Relaxed surfaces of V17S32 (C2/m)

Miller indices refer to the conventional cell with roughly a = 22.7 Å, b = 13.1 Å, c = 8.2 Å, beta = 134.0°. A slab's termination, or an adsorbate's site, needn't be the most stable one. Unless it was free, the lattice is the bulk crystal's, which may come from another functional.

A (110) slab (64 S and 34 V atoms, net moment 42 μB), relaxed in r2SCAN with the first 49 atoms held:
98
Lattice="8.1208 0 0 0.0915 10.5452 0 0 0 33.3131" pbc="T T F"
S 5.669 0.422 12.55
S 3.753 3.178 12.514
S 1.623 5.749 12.54
S 7.812 8.38 12.556
V 6.041 2.599 12.655
V 2.078 8.097 12.788
V 0.002 0.232 12.949
V 3.969 5.546 12.931
S 0.251 2.537 12.995
S 4.386 7.836 13.004
S 6.314 5.123 13.056
S 2.331 10.453 13.126
V 8.029 6.507 14.098
S 5.607 2.562 15.071
S 1.623 7.891 15.141
V 7.844 2.237 15.247
S 3.551 5.179 15.193
S 7.686 10.477 15.202
V 3.969 7.469 15.265
V 5.86 4.917 15.408
V 1.897 10.415 15.542
S 2.177 2.047 15.647
S 0.126 4.635 15.641
S 6.314 7.266 15.656
S 4.185 9.836 15.683
S 7.74 2.22 17.63
S 3.753 7.425 17.669
S 5.607 4.797 17.784
S 1.594 9.996 17.801
V 1.963 1.715 18.046
V 7.844 4.562 18.07
V 3.969 9.773 18.062
S 4.273 1.548 18.184
S 2.177 4.133 18.18
S 0.251 6.83 18.206
V 6.041 7.176 18.21
S 6.344 9.473 18.232
S 1.503 1.522 20.315
V 1.805 3.82 20.336
S 7.595 4.165 20.341
S 5.669 6.862 20.367
S 3.574 9.448 20.363
V 3.877 1.223 20.484
V 8.123 6.434 20.477
V 5.883 9.281 20.5
S 6.252 0.999 20.746
S 2.239 6.198 20.762
S 4.093 3.57 20.878
S 0.107 8.776 20.917
S 1.871 1.67 7.033
S 8.103 4.371 6.985
S 6.029 7.048 6.976
S 3.985 9.621 7.076
S 6.302 0.896 7.84
S 4.362 3.58 7.835
S 2.242 6.152 7.826
S 0.242 8.773 7.826
V 3.922 1.282 7.906
V 2.064 3.737 7.902
V 7.981 6.407 7.855
V 5.977 9.164 7.911
S 1.681 3.576 10.01
S 7.67 6.172 10.017
S 5.721 8.862 10.023
S 3.587 0.956 10.056
V 5.979 0.752 10.229
V 4.157 3.256 10.225
V 1.947 6.061 10.153
V 0.094 8.495 10.18
S 6.445 3.026 10.379
S 2.366 8.33 10.381
S 0.164 0.284 10.546
S 4.236 5.623 10.521
S 3.64 1.133 22.905
S 1.513 3.71 22.924
S 7.729 6.359 22.943
S 5.603 8.967 22.945
V 5.919 0.646 23.051
V 1.977 6.058 23.144
V 3.803 3.473 23.247
V 7.914 8.79 23.237
S 0.203 0.528 23.256
S 6.245 3.151 23.285
S 4.326 5.808 23.319
S 2.233 8.459 23.341
V 8.019 4.512 24.506
V 8.065 0.254 25.428
V 5.857 2.897 25.428
V 4.046 5.516 25.476
S 1.614 5.872 25.534
V 1.871 8.324 25.484
S 5.722 0.589 25.553
S 3.581 3.237 25.643
S 7.692 8.498 25.578
S 8.088 2.583 26.049
S 6.232 5.12 26.111
S 2.065 10.393 26.338
S 3.89 7.603 26.365

A (001) slab (128 S and 68 V atoms, net moment 84 μB), relaxed in r2SCAN with the first 66 atoms held:
196
Lattice="13.2541 0 0 -0.3132 23.1348 0 0 0 26.1223" pbc="T T F"
S 3.236 1.898 11.387
S 9.933 1.924 11.421
S 6.529 7.73 11.421
S 3.15 13.492 11.421
S 9.706 13.465 11.387
S -0.255 19.297 11.421
S -0.07 7.732 11.512
S 6.4 19.299 11.512
S 6.58 1.971 11.623
S 13.147 1.975 11.577
S 1.6 4.798 11.646
S 4.932 4.78 11.623
S 11.542 4.867 11.567
S 3.193 7.692 11.556
S 9.882 7.697 11.567
S 8.142 10.51 11.577
S 1.489 10.599 11.556
S 11.439 10.622 11.646
S 6.363 13.543 11.577
S 13.05 13.538 11.623
S 11.402 16.348 11.623
S 4.758 16.434 11.567
S 8.071 16.365 11.646
S 3.098 19.265 11.567
S 9.664 19.26 11.556
S 1.358 22.077 11.577
S 4.655 22.189 11.646
S 7.959 22.166 11.556
S 8.216 4.818 11.655
S 4.815 10.596 11.676
S 1.432 16.385 11.655
S 11.285 22.164 11.676
V 1.551 8.682 13.061
V 8.021 20.25 13.061
S 11.541 6.768 14.446
S 4.757 18.336 14.446
S 1.67 0.979 14.467
S 4.953 1.017 14.499
S 8.285 1 14.476
S 3.306 3.827 14.499
S 9.993 3.822 14.545
S 4.917 6.743 14.476
S 8.214 6.855 14.545
S 8.14 12.547 14.467
S 1.502 12.567 14.476
S 11.424 12.584 14.499
S 3.209 15.389 14.545
S 9.776 15.394 14.499
S 11.388 18.31 14.476
S 1.43 18.422 14.545
S 11.597 0.931 14.555
S 1.613 6.766 14.567
S 3.172 9.633 14.61
S -0.091 9.672 14.567
S 6.474 9.667 14.555
S 4.814 12.498 14.555
S 8.084 18.333 14.567
S 6.379 21.24 14.567
S 9.643 21.201 14.61
S 12.944 21.235 14.555
S -0.048 3.873 14.701
S 6.65 3.9 14.735
S 9.827 9.635 14.701
S 6.423 15.44 14.701
S -0.134 15.467 14.735
S 3.044 21.202 14.701
V 12.918 23.114 7.617
S 4.911 0.979 8.743
S 6.575 3.861 8.667
S 13.194 3.901 8.697
S 1.66 6.727 8.722
S 8.192 6.724 8.728
S 3.211 9.648 8.747
S 9.818 9.633 8.687
S -0.127 9.745 8.732
S 6.55 9.669 8.749
S -0.2 15.423 8.672
S 3.087 15.443 8.715
S 6.412 15.427 8.695
S 1.437 18.31 8.734
S 8.122 18.252 8.729
S 3.049 21.18 8.717
S 9.657 21.213 8.653
S 6.35 21.308 8.723
S 1.624 0.954 8.784
S 11.583 0.991 8.761
S 3.254 3.837 8.752
S 9.896 3.862 8.766
S 8.116 12.531 8.791
S 4.841 12.563 8.762
S 11.403 12.551 8.765
S 9.732 15.364 8.753
S -0.264 21.184 8.769
S 8.256 0.95 8.883
S 4.866 6.79 8.917
S 1.508 12.492 8.935
S 4.78 18.338 8.948
S 11.331 18.302 8.922
S 11.54 6.782 8.959
V 9.682 5.709 10.118
V 0.135 5.798 10.067
V 1.489 8.667 10.099
V 4.983 8.917 10.099
V 11.535 8.888 10.087
V 3.414 11.531 10.099
V 2.953 17.238 10.142
V 6.597 17.29 10.094
V 8.041 20.241 10.059
V 4.814 20.423 10.07
V 6.447 0.184 10.177
V 5.027 2.945 10.158
V 8.138 2.963 10.184
V 1.494 3.069 10.223
V 3.313 5.57 10.206
V 6.543 5.656 10.182
V 8.364 8.569 10.205
V 9.728 11.401 10.233
V 6.558 11.621 10.194
V 12.898 11.745 10.19
V 1.375 14.525 10.174
V 7.905 14.479 10.232
V 11.514 14.539 10.183
V 4.741 14.672 10.196
V 9.721 17.073 10.159
V -0.158 17.241 10.163
V 11.206 20.346 10.172
V 3.073 22.94 10.236
V 9.663 22.997 10.183
V 11.609 3.168 10.26
V 1.61 20.096 10.255
V 12.854 23.083 10.36
V 9.972 5.849 15.762
V 3.342 0.141 15.941
V 6.572 0.228 15.916
V 11.531 2.629 15.862
V 8.391 2.728 15.9
V 1.748 2.835 15.939
V 3.438 5.614 15.945
V 13.164 5.935 15.94
V 6.499 5.992 15.886
V 7.962 8.836 15.868
V 4.831 14.26 15.927
V 8.197 14.407 15.949
V 11.313 14.393 15.939
V 1.668 14.453 15.89
V 9.929 17.187 15.932
V 3.014 17.311 15.929
V -0.156 17.531 15.89
V 1.208 20.363 15.917
V 0.203 0.088 16.004
V 4.858 2.852 15.965
V 11.621 8.586 15.95
V 2.975 11.642 16.029
V 6.62 11.694 15.981
V 9.73 11.691 15.959
V -0.149 11.859 15.963
V 6.158 17.401 16.024
V 4.589 20.015 16.023
V 11.292 20.044 16.036
V 8.083 20.265 16.024
V 9.751 -0.001 16.055
V 4.758 8.51 16.052
V 1.531 8.691 16.063
S 1.63 4.847 17.24
S 4.793 10.594 17.174
S 11.495 10.63 17.201
S 8.064 16.44 17.187
S 4.706 22.142 17.205
S 11.286 22.15 17.163
S 8.262 4.843 17.338
S 1.457 16.401 17.331
S -0.011 1.936 17.357
S 9.946 1.896 17.426
S 6.631 1.96 17.37
S 4.974 4.818 17.379
S 11.557 4.807 17.362
S 3.222 7.624 17.4
S 9.837 7.748 17.354
S 6.523 7.752 17.406
S 8.136 10.622 17.388
S 1.45 10.68 17.393
S 3.161 13.505 17.427
S 6.485 13.489 17.407
S -0.16 13.568 17.37
S 4.731 16.369 17.361
S 11.423 16.381 17.358
S 9.699 19.187 17.39
S -0.245 19.299 17.436
S 3.022 19.263 17.373
S 6.362 19.284 17.375
S 1.38 22.208 17.394
S 7.913 22.205 17.4
S 3.311 1.937 17.455
S -0.085 7.719 17.469
S 9.773 13.51 17.451
V 9.909 5.818 18.506

A (20-1) slab (64 S and 34 V atoms, net moment 42 μB), relaxed in r2SCAN with the first 41 atoms held:
98
Lattice="10.5456 0 0 2.0197 10.3504 0 0 0 29.5194" pbc="T T F"
V 4.201 1.092 11.598
V 1.876 3.915 11.598
V 12.495 10.292 11.738
V 10.548 6.32 11.878
V 8.223 9.142 11.878
S 1.8 1.483 11.982
S 8.205 6.759 11.965
S 10.149 4.047 12.108
S 5.916 9.186 12.108
S 9.076 0.972 13.448
S 6.972 3.633 13.42
S 4.901 6.147 13.42
S 2.693 8.722 13.448
V 6.55 1.371 13.703
V 2.6 6.166 13.703
V 4.704 3.875 13.863
V 10.886 8.967 13.884
S 4.37 1.474 14.056
S 2.283 4.007 14.056
S 10.764 6.589 14.119
S 8.529 9.303 14.119
S 1.226 1.01 15.4
S 7.503 6.18 15.422
S 9.524 3.485 15.6
S 5.245 8.68 15.6
V 9.479 1.08 15.798
V 7.175 3.877 15.798
V 5.179 6.299 15.798
V 2.875 9.096 15.798
S 7.109 1.496 15.997
S 2.83 6.691 15.997
S 4.851 3.996 16.174
S 11.128 9.166 16.196
S 3.825 0.873 17.477
S 1.59 3.587 17.477
S 10.07 6.169 17.54
S 7.984 8.702 17.54
V 1.468 1.209 17.712
V 7.65 6.301 17.734
V 9.754 4.01 17.894
V 5.804 8.805 17.894
S 1.254 1.033 7.312
S 7.475 6.157 7.303
S 9.627 3.626 7.365
S 5.188 4.274 7.423
S 5.402 8.754 7.365
S 11.394 9.385 7.382
S 7.243 1.635 7.465
S 2.992 6.796 7.465
V 9.509 1.245 7.864
V 7.378 3.817 7.905
V 5.159 6.51 7.905
V 3.043 9.094 7.864
S 3.931 0.973 9.319
S 1.708 3.672 9.319
S 10.203 6.259 9.388
S 8.097 8.816 9.388
V 7.863 6.477 9.627
V 1.625 1.339 9.658
V 9.929 4.053 9.754
V 5.88 8.969 9.754
S 9.694 1.494 10.062
S 7.562 4.09 10.075
S 5.462 6.639 10.075
S 3.323 9.228 10.062
S 6.51 1.054 11.373
S 2.281 6.187 11.373
S 4.222 3.478 11.509
S 10.623 8.75 11.493
S 9.673 1.467 18.167
S 7.457 4.033 18.181
S 5.386 6.547 18.181
S 3.293 9.213 18.167
S 6.486 0.987 19.338
S 2.211 6.177 19.338
S 4.246 3.498 19.37
S 10.581 8.716 19.445
V 4.151 1.052 19.757
V 1.828 3.873 19.757
V 10.427 6.234 19.912
V 8.115 9.04 19.912
V 12.5 10.297 19.891
S 1.776 1.463 20.115
S 8.126 6.694 20.108
S 10.091 4.005 20.253
S 5.863 9.137 20.253
V 6.704 1.319 21.5
V 4.58 3.773 21.491
V 2.579 6.328 21.5
V 10.775 8.876 21.606
S 9.067 0.841 21.699
S 2.562 8.738 21.699
S 6.86 3.509 21.867
S 4.758 6.061 21.867
S 4.445 1.522 22.126
S 2.345 4.071 22.126
S 10.862 6.65 22.26
S 8.608 9.387 22.26

A (11-1) slab (64 S and 34 V atoms, net moment 42 μB), relaxed in r2SCAN with the first 48 atoms held:
98
Lattice="10.5456 0 0 1.9492 13.11 0 0 0 29.3662" pbc="T T F"
V 6.55 7.323 12.134
S 8.121 0.357 12.175
V 5.701 0.581 12.246
S 8.605 3.623 12.24
S 9.076 6.852 12.182
V 7.175 10.588 12.228
V 6.203 4.168 12.3
S 4.37 7.623 12.349
S 9.524 10.158 12.315
S 3.433 1.045 12.443
S 4.851 10.914 12.449
S 3.896 4.345 12.453
S 0.255 1.532 13.73
S 1.226 8.091 13.691
S 12.135 11.401 13.725
S 6.185 2.351 13.845
S 11.219 4.811 13.793
V 9.754 11.991 13.791
S 7.109 8.842 13.858
V 8.528 1.952 14.048
V 8.866 5.273 13.983
S 6.509 5.682 13.96
V 9.479 8.392 13.96
S 7.453 12.181 14.001
V 12.352 13 15.318
S 2.881 2.771 15.366
V 11.401 6.56 15.406
S 3.825 9.27 15.406
V 1.468 9.68 15.383
S 3.225 6.11 15.508
S 4.149 12.602 15.522
S 8.13 0.31 15.636
V 0.581 2.961 15.576
S 8.744 3.551 15.641
S 9.661 10.142 15.573
S 9.108 6.861 15.675
S 4.952 0.797 16.923
S 5.483 4.038 16.917
S 6.438 10.608 16.914
S 5.964 7.33 17.017
V 2.684 1.262 17.121
V 3.16 4.364 17.138
S 0.81 4.794 17.051
V 4.131 10.784 17.066
S 1.73 11.329 17.126
S 0.264 1.485 17.191
V 3.784 7.629 17.232
S 1.258 8.1 17.184
S 0.805 3.091 7.732
S 1.313 6.427 7.737
S 1.776 9.712 7.656
S 2.265 12.965 7.672
S 3.945 4.3 8.899
V 1.783 4.636 8.925
S 4.932 10.911 8.921
S 3.421 1.041 8.989
S 4.393 7.652 8.952
V 1.252 1.234 9.124
V 2.276 8.103 9.083
V 2.755 11.226 9.101
S 6.514 5.634 10.485
S 6.997 8.926 10.506
S 7.515 12.153 10.5
S 6.014 2.354 10.591
S 1.261 3.11 10.736
V 4.219 5.905 10.703
S 1.743 6.306 10.709
V 4.725 9.37 10.733
V 3.806 2.672 10.788
S 2.282 9.649 10.78
V 5.209 12.466 10.763
S 2.77 12.859 10.806
V 10.503 4.979 11.646
V 10.377 9.973 17.72
S 7.564 2.093 18.56
V 5.125 2.486 18.603
S 8.052 5.303 18.586
V 5.609 5.582 18.634
S 9.073 11.842 18.63
V 6.528 12.28 18.578
S 8.591 8.646 18.657
V 6.115 9.047 18.664
S 4.32 12.599 18.776
S 2.819 2.799 18.866
S 3.337 6.026 18.861
S 3.821 9.318 18.881
V 7.133 0.608 20.242
V 7.58 3.726 20.265
V 8.058 6.85 20.283
S 4.964 0.801 20.377
S 5.402 4.041 20.446
S 5.941 7.3 20.414
V 8.552 10.316 20.441
S 6.389 10.652 20.467
S 9.021 8.525 21.629
S 9.529 11.862 21.634
S 8.069 1.987 21.695
S 8.558 5.24 21.711

A (100) slab (64 S and 34 V atoms, net moment 42 μB), relaxed in r2SCAN with the first 49 atoms held:
98
Lattice="8.1208 0 0 0 13.4098 0 0 0 32.1878" pbc="T T F"
S 3.753 3.365 12.554
S 3.753 10.045 12.554
S 3.574 0 12.706
S 3.551 6.705 12.713
V 5.883 0 12.922
V 6.041 3.106 13.091
V 5.86 6.705 13.052
V 6.041 10.304 13.091
S 0.251 3.329 13.355
S 0.126 6.705 13.418
S 0.251 10.081 13.355
S 0.107 0 13.576
S 5.669 1.641 14.704
S 5.607 4.947 14.655
S 5.607 8.463 14.655
S 5.669 11.769 14.704
V 7.844 4.876 15.019
V 7.844 8.533 15.019
V 0.002 1.828 15.105
V 0.002 11.581 15.105
S 2.177 5.064 15.419
S 2.177 8.346 15.419
S 2.239 1.758 15.468
S 2.239 11.652 15.468
S 7.74 6.705 16.547
S 7.721 0 16.705
S 7.595 3.376 16.769
S 7.595 10.034 16.769
V 1.805 3.599 17.033
V 1.805 9.811 17.033
V 1.986 0 17.071
V 1.963 6.705 17.201
S 4.295 0 17.41
S 4.273 6.705 17.417
S 4.093 3.34 17.569
S 4.093 10.07 17.569
S 1.532 1.685 18.726
S 1.532 11.725 18.726
S 1.503 5.076 18.792
S 1.503 8.333 18.792
V 7.938 0 19.131
V 3.877 1.512 19.131
V 3.877 5.136 19.131
V 3.877 8.274 19.131
V 3.877 11.898 19.131
S 6.223 1.685 19.536
S 6.252 5.076 19.47
S 6.252 8.333 19.47
S 6.223 11.725 19.536
S 1.869 1.634 7.422
S 1.869 11.776 7.422
S 1.71 4.896 7.507
S 1.71 8.514 7.507
S 7.569 6.705 8.725
V 2.201 3.196 8.922
V 2.026 6.705 8.894
V 2.201 10.214 8.922
V 2.268 0 9.039
S 4.286 6.705 9.223
S 4.433 0 9.276
S 4.329 3.366 9.303
S 4.329 10.044 9.303
S 1.657 1.646 10.584
S 1.555 4.991 10.585
S 1.555 8.419 10.585
S 1.657 11.763 10.584
V 7.937 6.705 10.786
V 3.915 5.194 10.983
V 3.915 8.216 10.983
V 4.043 1.606 11.071
V 4.043 11.804 11.071
S 6.377 1.637 11.316
S 6.377 11.772 11.316
S 6.27 5.032 11.39
S 6.27 8.378 11.39
S 3.657 3.335 20.736
S 3.657 10.075 20.736
S 3.447 0 20.876
S 3.454 6.705 20.868
V 5.933 3.554 21.131
V 5.673 6.705 21.071
V 5.933 9.855 21.131
V 5.738 0 21.159
S 0.199 3.283 21.5
S 0.199 10.126 21.5
S 0.087 0 21.554
S 5.517 1.718 22.871
S 5.674 5.093 22.89
S 5.674 8.317 22.89
S 5.517 11.692 22.871
V 7.667 1.682 23.138
V 7.837 4.65 23.149
S 0.575 6.705 23.133
V 7.837 8.76 23.149
V 7.667 11.727 23.138
S 0.097 0 24.569
S 8.04 3.298 24.8
S 8.04 10.111 24.8

A (40-1) slab (64 S and 34 V atoms, net moment 42 μB), relaxed in r2SCAN with the first 33 atoms held:
98
Lattice="13.4098 0 0 6.7049 11.5624 0 0 0 25.0923" pbc="T T F"
V 3.599 2.836 11.03
V 9.811 2.836 11.03
V 13.41 8.626 10.98
V 6.705 8.518 11.057
V 6.705 11.509 11.121
V 13.41 2.938 11.184
V 10.304 8.62 11.212
V 16.516 8.62 11.212
V 6.705 2.83 11.261
S 1.685 1.45 12.04
S 11.725 1.45 12.04
S 4.947 7.21 12.017
S 8.463 7.21 12.017
S 5.076 1.383 12.067
S 8.333 1.383 12.067
S 11.769 7.22 12.096
S 15.051 7.22 12.096
S 3.34 4.084 13.021
S 10.07 4.084 13.021
S 6.705 4.318 13.04
S 6.705 9.956 12.997
S 10.081 10.09 13.04
S 16.739 10.09 13.04
S 13.41 4.339 13.05
S 13.41 9.831 13.096
V 8.533 8.543 13.85
V 18.286 8.543 13.85
V 5.136 2.831 13.979
V 8.274 2.831 13.979
V 11.898 2.831 13.979
V 14.922 2.831 13.979
V 11.581 8.681 14.108
V 15.238 8.681 14.108
S 6.705 9.378 6.922
S 3.354 3.742 7.007
S 10.056 3.742 7.007
S 13.41 9.466 6.985
S 6.705 3.826 7.068
S 10.063 9.559 7.067
S 16.757 9.559 7.067
S 13.41 3.529 7.161
V 1.837 2.974 8.416
V 5.058 2.992 8.396
V 8.352 2.992 8.396
V 11.573 2.974 8.416
V 8.352 8.803 8.368
V 11.753 8.793 8.39
V 15.067 8.793 8.39
V 18.467 8.803 8.368
S 3.421 1.424 9.129
S 9.989 1.424 9.129
S 6.705 1.496 9.133
S 6.705 7.234 9.116
S 13.41 7.225 9.094
S 13.41 1.46 9.205
S 10.081 7.319 9.156
S 16.739 7.319 9.156
S 11.65 4.282 10.149
S 15.169 4.282 10.149
S 5.088 4.344 10.158
S 8.322 4.344 10.158
S 8.413 10.095 10.178
S 11.775 10.139 10.158
S 15.045 10.139 10.158
S 18.406 10.095 10.178
S 10.052 7.009 14.848
S 16.767 7.009 14.848
S 6.705 7.144 14.752
S 6.705 1.29 14.938
S 3.356 1.412 14.937
S 10.054 1.412 14.937
S 13.41 7.191 14.886
S 13.41 1.259 14.96
S 5.069 4.212 15.95
S 8.34 4.212 15.95
S 8.343 9.839 15.939
S 18.476 9.839 15.939
S 11.778 4.187 16.043
S 15.041 4.187 16.043
S 11.597 9.905 16.149
S 15.223 9.905 16.149
V 6.705 8.302 16.605
V 9.897 8.267 16.649
V 16.923 8.267 16.649
V 13.41 8.539 16.646
V 3.509 2.681 16.691
V 6.705 2.662 16.668
V 9.901 2.681 16.691
V 13.41 2.51 16.787
V 13.41 5.818 16.81
S 11.814 7.291 17.849
S 15.005 7.291 17.849
S 1.709 1.891 18.009
S 11.701 1.891 18.009
S 5.065 7.439 17.999
S 8.345 7.439 17.999
S 5.044 1.853 18.058
S 8.365 1.853 18.058

A (10-1) slab (96 S and 51 V atoms, net moment 63 μB), relaxed in r2SCAN with the first 74 atoms held:
147
Lattice="13.4098 0 0 0 18.1106 0 0 0 26.7717" pbc="T T F"
S 1.758 12.32 10.93
S 11.652 12.32 10.93
S 5.064 12.249 10.964
S 8.346 12.249 10.964
V 6.705 7.276 11.063
V 1.512 16.331 11.063
V 5.136 16.331 11.063
V 8.274 16.331 11.063
V 11.898 16.331 11.063
S 1.758 2.231 11.196
S 11.652 2.231 11.196
S 5.064 2.302 11.162
S 8.346 2.302 11.162
S 3.329 9.549 11.79
S 10.081 9.549 11.79
S 6.705 9.551 11.931
V 0 13.65 11.86
V 6.705 13.757 11.937
S 3.34 17.64 11.942
S 10.07 17.64 11.942
S 0 9.685 12.018
V 3.599 13.536 12.006
V 9.811 13.536 12.006
S 0 17.695 12.192
S 6.705 17.698 12.169
S 1.629 6.841 12.727
S 11.781 6.841 12.727
S 5.02 6.888 12.782
S 8.39 6.888 12.782
V 1.828 11.013 12.781
V 11.581 11.013 12.781
V 4.876 10.814 12.994
V 8.533 10.814 12.994
S 1.685 14.939 12.994
S 11.725 14.939 12.994
S 5.076 14.986 13.049
S 8.333 14.986 13.049
S 0 4.129 13.606
S 6.705 4.132 13.583
S 3.365 4.187 13.834
S 10.045 4.187 13.834
V 0 8.07 13.838
V 3.106 8.291 13.77
V 10.304 8.291 13.77
S 6.705 12.142 13.758
S 0 12.276 13.844
V 6.705 8.177 13.916
S 3.376 12.277 13.985
S 10.034 12.277 13.985
S 1.641 1.414 14.614
S 11.769 1.414 14.614
S 4.947 1.485 14.579
S 8.463 1.485 14.579
V 1.569 5.496 14.713
V 5.193 5.496 14.713
V 8.217 5.496 14.713
V 11.841 5.496 14.713
V 0 14.551 14.713
S 4.947 9.507 14.846
S 8.463 9.507 14.846
S 1.641 9.578 14.811
S 11.769 9.578 14.811
S 3.376 16.825 15.44
S 10.034 16.825 15.44
V 6.705 2.815 15.509
V 0 2.922 15.587
S 3.365 6.805 15.591
S 10.045 6.805 15.591
S 0 16.827 15.581
V 3.106 2.701 15.655
V 10.304 2.701 15.655
S 6.705 16.961 15.667
S 0 6.863 15.819
S 6.705 6.86 15.842
S 4.923 5.239 7.338
S 8.487 5.239 7.338
S 1.651 5.116 7.419
S 11.758 5.116 7.419
V 0 0.141 7.725
S 3.375 2.303 8.117
S 10.035 2.303 8.117
S 0 2.343 8.275
S 6.705 2.39 8.334
V 6.705 6.126 8.514
V 0 6.202 8.682
V 3.234 6.283 8.718
V 10.176 6.283 8.718
S 1.653 7.803 9.064
S 11.756 7.803 9.064
S 1.71 17.711 9.105
S 5.042 17.677 9.075
S 8.368 17.677 9.075
S 11.7 17.711 9.105
V 4.893 3.65 9.175
V 8.517 3.65 9.175
S 5.117 7.696 9.235
S 8.293 7.696 9.235
V 1.868 3.64 9.304
V 11.542 3.64 9.304
S 0 14.96 9.921
S 6.705 14.963 9.947
V 6.705 0.749 10.15
V 3.556 1.063 10.142
V 9.854 1.063 10.142
S 3.335 15.012 10.184
S 10.075 15.012 10.184
S 6.705 4.922 10.34
V 0 0.911 10.36
S 0 4.865 10.384
S 3.369 4.977 10.49
S 10.041 4.977 10.49
V 4.938 0.227 16.419
V 8.471 0.227 16.419
S 1.696 14.15 16.378
S 11.714 14.15 16.378
S 5.055 14.155 16.355
S 8.354 14.155 16.355
S 5.014 4.099 16.563
S 8.395 4.099 16.563
S 1.636 4.152 16.708
S 11.774 4.152 16.708
V 1.821 18.088 16.654
V 11.589 18.088 16.654
S 0 1.316 17.417
V 3.545 15.639 17.45
V 9.864 15.639 17.45
S 6.705 1.445 17.467
V 6.705 15.503 17.543
V 0 15.587 17.549
S 3.35 1.462 17.63
S 10.06 1.462 17.63
S 0 11.324 17.92
S 3.36 11.368 17.868
S 10.05 11.368 17.868
S 6.705 11.431 17.957
V 1.617 12.883 18.196
V 4.959 12.897 18.153
V 8.45 12.897 18.153
V 11.792 12.883 18.196
S 5.057 16.895 18.518
S 8.353 16.895 18.518
S 1.759 16.812 18.552
S 11.65 16.812 18.552
S 6.705 14.018 19.399
S 0 14.09 19.428
S 3.388 14.096 19.359
S 10.022 14.096 19.359
